Relaxed structures: Pm-3m TiRu(100) on Fm-3m CaO(100)

5 cells of TiRu(100) on 4 of CaO(100), with [02-1] along [011]; the film is strained by −1.1% and −1.1% in the plane and +0.5% along its normal. The learned potential PET-MAD placed the film on the substrate, for up to three pairs of terminations. DFT then relaxed up to 6 Å on each side of the interface, with the rest of the substrate held and the rest of the film rigid, and the same atoms of each slab alone.

The interface (32 Ca, 32 O, 20 Ru and 20 Ti atoms), relaxed in r2SCAN+rVV10:
104
Lattice="6.7783 0 0 0 6.7783 0 0 0 43.2" pbc="T T F"
Ca 1.696 1.692 6.827
Ca 5.085 1.692 6.827
Ca 1.696 5.081 6.827
Ca 5.085 5.081 6.827
O -0.001 3.386 6.858
O 3.389 3.386 6.858
O -0.001 6.775 6.858
O 3.389 6.775 6.858
O 1.694 1.694 9.203
O 5.083 1.694 9.203
Ca 0.001 3.388 9.193
Ca 3.39 3.388 9.193
O 1.694 5.084 9.203
O 5.083 5.084 9.203
Ca 0.001 6.777 9.193
Ca 3.39 6.777 9.193
O 0 0 11.585
O 3.389 0 11.585
Ca 1.695 1.695 11.585
Ca 5.084 1.695 11.585
O 0 3.389 11.585
O 3.389 3.389 11.585
Ca 1.695 5.084 11.585
Ca 5.084 5.084 11.585
Ca 0 0 13.981
Ca 3.389 0 13.981
O 1.695 1.695 13.981
O 5.084 1.695 13.981
Ca 0 3.389 13.981
Ca 3.389 3.389 13.981
O 1.695 5.084 13.981
O 5.084 5.084 13.981
O 0 0 16.378
O 3.389 0 16.378
Ca 1.695 1.695 16.378
Ca 5.084 1.695 16.378
O 0 3.389 16.378
O 3.389 3.389 16.378
Ca 1.695 5.084 16.378
Ca 5.084 5.084 16.378
Ca 0 0 18.774
Ca 3.389 0 18.774
O 1.695 1.695 18.774
O 5.084 1.695 18.774
Ca 0 3.389 18.774
Ca 3.389 3.389 18.774
O 1.695 5.084 18.774
O 5.084 5.084 18.774
O 3.39 0.001 21.145
O 0.001 0.001 21.152
Ca 1.698 1.681 21.158
Ca 5.071 1.693 21.158
O 0.001 3.39 21.171
O 3.39 3.39 21.152
Ca 1.71 5.087 21.158
Ca 5.082 5.098 21.158
Ca 0.003 0.001 23.522
O 1.652 1.609 23.525
O 4.999 1.74 23.525
Ca 0 3.39 23.49
Ca 3.389 3.39 23.522
O 1.783 5.041 23.525
O 5.13 5.172 23.525
Ca 3.392 0.001 23.55
Ru 1.47 0.95 25.798
Ru 4.341 1.926 25.797
Ru 2.447 4.858 25.798
Ru 5.317 5.835 25.798
Ru 0.006 3.393 26.074
Ti 3.394 0.003 27.151
Ti 6.117 1.303 27.211
Ti 2.095 2.725 27.211
Ti 4.694 4.059 27.211
Ti 0.672 5.482 27.212
Ru 1.372 0.687 28.815
Ru 4.078 2.026 28.815
Ru 2.711 4.759 28.815
Ru 5.417 6.098 28.815
Ru 0.005 3.393 28.86
Ti 3.395 0.004 30.295
Ti 6.111 1.358 30.303
Ti 2.041 2.719 30.303
Ti 4.749 4.066 30.303
Ti 0.679 5.428 30.303
Ru 1.361 0.681 31.874
Ru 4.072 2.037 31.874
Ru 0.005 3.393 31.874
Ru 2.717 4.748 31.874
Ru 5.428 6.104 31.874
Ti 3.394 0.005 33.393
Ti 6.105 1.361 33.393
Ti 2.038 2.716 33.393
Ti 4.749 4.072 33.393
Ti 0.682 5.428 33.393
Ru 1.36 0.678 34.978
Ru 4.071 2.034 34.978
Ru 0.004 3.39 34.978
Ru 2.716 4.745 34.978
Ru 5.427 6.101 34.978
Ti 3.393 0.005 36.424
Ti 6.105 1.361 36.424
Ti 2.038 2.717 36.424
Ti 4.749 4.072 36.424
Ti 0.682 5.428 36.424

The strained slab of Pm-3m TiRu(100) alone (20 Ru and 20 Ti atoms), relaxed in r2SCAN+rVV10:
40
Lattice="6.7783 0 0 0 6.7783 0 0 0 24" pbc="T T F"
Ru 1.367 0.683 6.728
Ru 4.079 2.039 6.728
Ru 0.012 3.394 6.728
Ru 2.723 4.75 6.728
Ru 5.434 6.106 6.728
Ti 3.4 0.005 8.009
Ti 6.112 1.361 8.009
Ti 2.045 2.716 8.009
Ti 4.756 4.072 8.009
Ti 0.689 5.428 8.009
Ru 1.367 0.683 9.652
Ru 4.078 2.039 9.652
Ru 0.011 3.394 9.652
Ru 2.723 4.75 9.652
Ru 5.434 6.106 9.652
Ti 3.401 0.006 11.114
Ti 6.112 1.361 11.114
Ti 2.045 2.717 11.114
Ti 4.756 4.073 11.114
Ti 0.689 5.428 11.114
Ru 1.367 0.683 12.691
Ru 4.079 2.039 12.691
Ru 0.011 3.395 12.691
Ru 2.723 4.75 12.691
Ru 5.434 6.106 12.691
Ti 3.4 0.007 14.21
Ti 6.111 1.363 14.21
Ti 2.044 2.719 14.21
Ti 4.755 4.074 14.21
Ti 0.688 5.43 14.21
Ru 1.366 0.68 15.795
Ru 4.077 2.036 15.795
Ru 0.01 3.392 15.795
Ru 2.722 4.748 15.795
Ru 5.433 6.103 15.795
Ti 3.399 0.007 17.241
Ti 6.111 1.363 17.241
Ti 2.044 2.719 17.241
Ti 4.755 4.074 17.241
Ti 0.688 5.43 17.241

The interface (32 Ca, 32 O, 20 Ru and 20 Ti atoms), relaxed in r2SCAN+rVV10:
104
Lattice="6.7783 0 0 0 6.7783 0 0 0 43.2" pbc="T T F"
Ca 1.696 1.692 6.807
Ca 5.085 1.692 6.807
O -0.001 3.386 6.838
O 3.389 3.386 6.838
Ca 1.696 5.081 6.807
Ca 5.085 5.081 6.807
O -0.001 6.775 6.838
O 3.389 6.775 6.838
O 1.694 1.694 9.183
O 5.083 1.694 9.183
Ca 0.001 3.388 9.173
Ca 3.39 3.388 9.173
O 1.694 5.084 9.183
O 5.083 5.084 9.183
Ca 0.001 6.777 9.173
Ca 3.39 6.777 9.173
O 0 0 11.565
O 3.389 0 11.565
Ca 1.695 1.695 11.565
Ca 5.084 1.695 11.565
O 0 3.389 11.565
O 3.389 3.389 11.565
Ca 1.695 5.084 11.565
Ca 5.084 5.084 11.565
Ca 0 0 13.961
Ca 3.389 0 13.961
O 1.695 1.695 13.961
O 5.084 1.695 13.961
Ca 0 3.389 13.961
Ca 3.389 3.389 13.961
O 1.695 5.084 13.961
O 5.084 5.084 13.961
O 0 0 16.358
O 3.389 0 16.358
Ca 1.695 1.695 16.358
Ca 5.084 1.695 16.358
O 0 3.389 16.358
O 3.389 3.389 16.358
Ca 1.695 5.084 16.358
Ca 5.084 5.084 16.358
Ca 0 0 18.754
Ca 3.389 0 18.754
O 1.695 1.695 18.754
O 5.084 1.695 18.754
Ca 0 3.389 18.754
Ca 3.389 3.389 18.754
O 1.695 5.084 18.754
O 5.084 5.084 18.754
O 3.389 -0.001 21.107
Ca 1.689 1.689 21.135
Ca 5.079 1.7 21.135
Ca 1.7 5.077 21.136
Ca 5.09 5.089 21.135
O 0 0 21.151
O 0 3.389 21.154
O 3.389 3.389 21.151
Ca 3.39 6.777 23.436
Ca 0 0 23.501
Ca 0.001 3.388 23.531
Ca 3.39 3.388 23.501
O 1.655 1.577 23.561
O 4.968 1.733 23.561
O 1.812 5.043 23.562
O 5.124 5.199 23.562
Ti 1.58 1.134 25.705
Ti 4.525 1.808 25.705
Ti 2.255 4.966 25.705
Ti 5.201 5.641 25.705
Ti 0.001 3.387 26.421
Ru 3.39 6.776 27.148
Ru 6.14 1.25 27.347
Ru 2.138 2.747 27.348
Ru 4.643 4.027 27.347
Ru 0.641 5.523 27.347
Ti 1.38 0.692 28.903
Ti 4.085 2.008 28.903
Ti 2.696 4.766 28.903
Ti 5.401 6.081 28.903
Ti 0.001 3.386 29.063
Ru 6.101 1.336 30.431
Ru 2.051 2.707 30.432
Ru 4.73 4.066 30.431
Ru 0.681 5.436 30.432
Ru 3.391 6.776 30.399
Ti 1.357 0.675 32.01
Ti 4.068 2.031 32.01
Ti 0.001 3.386 32.01
Ti 2.713 4.742 32.01
Ti 5.424 6.098 32.01
Ru 6.103 1.352 33.48
Ru 2.036 2.708 33.48
Ru 4.748 4.064 33.48
Ru 0.681 5.419 33.48
Ru 3.392 6.775 33.48
Ti 1.357 0.672 35.127
Ti 4.068 2.028 35.127
Ti 0.001 3.384 35.127
Ti 2.712 4.739 35.127
Ti 5.424 6.095 35.127
Ru 6.104 1.352 36.376
Ru 2.037 2.708 36.376
Ru 4.749 4.064 36.376
Ru 0.682 5.419 36.376
Ru 3.393 6.775 36.376

The strained slab of Pm-3m TiRu(100) alone (20 Ru and 20 Ti atoms), relaxed in r2SCAN+rVV10:
40
Lattice="6.7783 0 0 0 6.7783 0 0 0 24" pbc="T T F"
Ti 1.359 0.675 6.762
Ti 4.07 2.029 6.763
Ti 0.003 3.388 6.762
Ti 2.716 4.74 6.762
Ti 5.426 6.099 6.763
Ru 6.103 1.347 8.176
Ru 2.037 2.703 8.176
Ru 4.748 4.059 8.176
Ru 0.681 5.415 8.176
Ru 3.392 6.77 8.176
Ti 1.359 0.671 9.794
Ti 4.07 2.026 9.794
Ti 0.003 3.382 9.794
Ti 2.715 4.738 9.794
Ti 5.426 6.094 9.794
Ru 6.104 1.349 11.284
Ru 2.037 2.704 11.284
Ru 4.748 4.06 11.284
Ru 0.681 5.416 11.284
Ru 3.392 6.771 11.284
Ti 1.359 0.671 12.871
Ti 4.07 2.027 12.871
Ti 0.003 3.383 12.871
Ti 2.714 4.738 12.871
Ti 5.426 6.094 12.871
Ru 6.105 1.349 14.341
Ru 2.038 2.704 14.341
Ru 4.749 4.06 14.341
Ru 0.682 5.415 14.341
Ru 3.393 6.771 14.341
Ti 1.358 0.669 15.988
Ti 4.07 2.024 15.988
Ti 0.003 3.38 15.988
Ti 2.714 4.736 15.988
Ti 5.425 6.091 15.988
Ru 6.106 1.349 17.238
Ru 2.039 2.704 17.238
Ru 4.75 4.06 17.238
Ru 0.683 5.416 17.238
Ru 3.394 6.771 17.238
